Crystal record: GeTeSe (P21/c)

This crystal was derived from GeSSe (P21/c; itself a constructed crystal) by replacing S by Te.

How was it computed?
VASP relaxed the cell in rev-vdW-DF2, with PBE PAW potentials (Ge_d, Se, Te), a 500 eV cutoff, Gaussian smearing of 0.02 eV. That geometry also served for the hybrid HSE06+D3(BJ) (VASP). A copy was also relaxed with the machine-learned potential PET-MAD-S 1.6+D3(BJ).

Computing times, on virtual CPUs of a shared Intel Xeon server
Method | k-points | One run
rev-vdW-DF2 (VASP) | 4×3×4 | not given
r2SCAN+D3(BJ) (GPAW) | 4×3×4 | 6.1 min on 2 CPUs
HSE06+D3(BJ) (VASP) | 2×2×2 | not given
PET-MAD-S 1.6+D3(BJ) | n/a | under 1 s on 1 CPU
One run is the wall time to compute the 12-atom cell from scratch, at fixed geometry with those k-points, plus any analysis of its bands, orbitals and charges, which differs between methods.

The cell's proportions changed by 32% as it relaxed. Spin-orbit coupling is left out of the properties listed below, though the crystal holds Te.

Where are the atoms?
The crystal is monoclinic (P21/c). Its primitive cell in fractional coordinates:
a, b, c = 7.155, 7.867, 6.914 Å; α, β, γ = 90°, 111.97°, 90°
Te 0.2872 0.0827 0.5661
Te 0.7128 0.9173 0.4339
Te 0.7128 0.5827 0.9339
Te 0.2872 0.4173 0.0661
Ge 0.1417 0.1361 0.1615
Ge 0.8583 0.8639 0.8385
Ge 0.8583 0.6361 0.3385
Ge 0.1417 0.3639 0.6615
Se 0.2236 0.6198 0.5159
Se 0.7764 0.3802 0.4841
Se 0.7764 0.1198 0.9841
Se 0.2236 0.8802 0.0159

Ge has 2 Se at 2.42 to 2.44 and 2 Te at 2.63 Å.

What does the calculation predict?
Method | Band gap (eV) | Formation energy (eV/atom) | Volume per atom (Å³)
rev-vdW-DF2 | 0.22 | −0.078 | 30.08
HSE06+D3(BJ) | 0.89 | n/a | n/a
PET-MAD-S 1.6+D3(BJ) | n/a | −0.160 | 30.50

What is known of its stability?
At 0 K, PET-MAD-S 1.6+D3(BJ) finds almost no stiffness against one strain.